Relaxed crystal structures

YSb (P63/mmc), relaxed in r2SCAN+rVV10:
{"group": "P6_3/mmc", "cell": {"a": 4.338, "c": 7.467}, "sites": [["Y", "2a", 0, 0, 0], ["Sb", "2c", "1/3", "2/3", 0.25]]}

YSb (P63/mmc), relaxed in r2SCAN+rVV10:
{"group": "P6_3/mmc", "cell": {"a": 4.355, "c": 14.618}, "sites": [["Y", "4f", "1/3", "2/3", 0.1219], ["Sb", "2a", 0, 0, 0], ["Sb", "2d", "1/3", "2/3", 0.75]]}

YSb (P63/mmc), relaxed in r2SCAN+rVV10:
{"group": "P6_3/mmc", "cell": {"a": 5.251, "c": 6.113}, "sites": [["Y", "2c", "1/3", "2/3", 0.25], ["Sb", "2d", "1/3", "2/3", 0.75]]}

YSb (P63/mmc), relaxed in r2SCAN+rVV10:
{"group": "P6_3/mmc", "cell": {"a": 4.424, "c": 6.923}, "sites": [["Sb", "2a", 0, 0, 0], ["Y", "2c", "1/3", "2/3", 0.25]]}

YSb (R-3m), relaxed in r2SCAN+rVV10:
{"group": "R-3m", "cell": {"a": 4.35, "c": 33.126}, "sites": [["Y", "3b", 0, 0, 0.5], ["Y", "6c", 0, 0, 0.3872], ["Sb", "3a", 0, 0, 0], ["Sb", "6c", 0, 0, 0.2229]]}
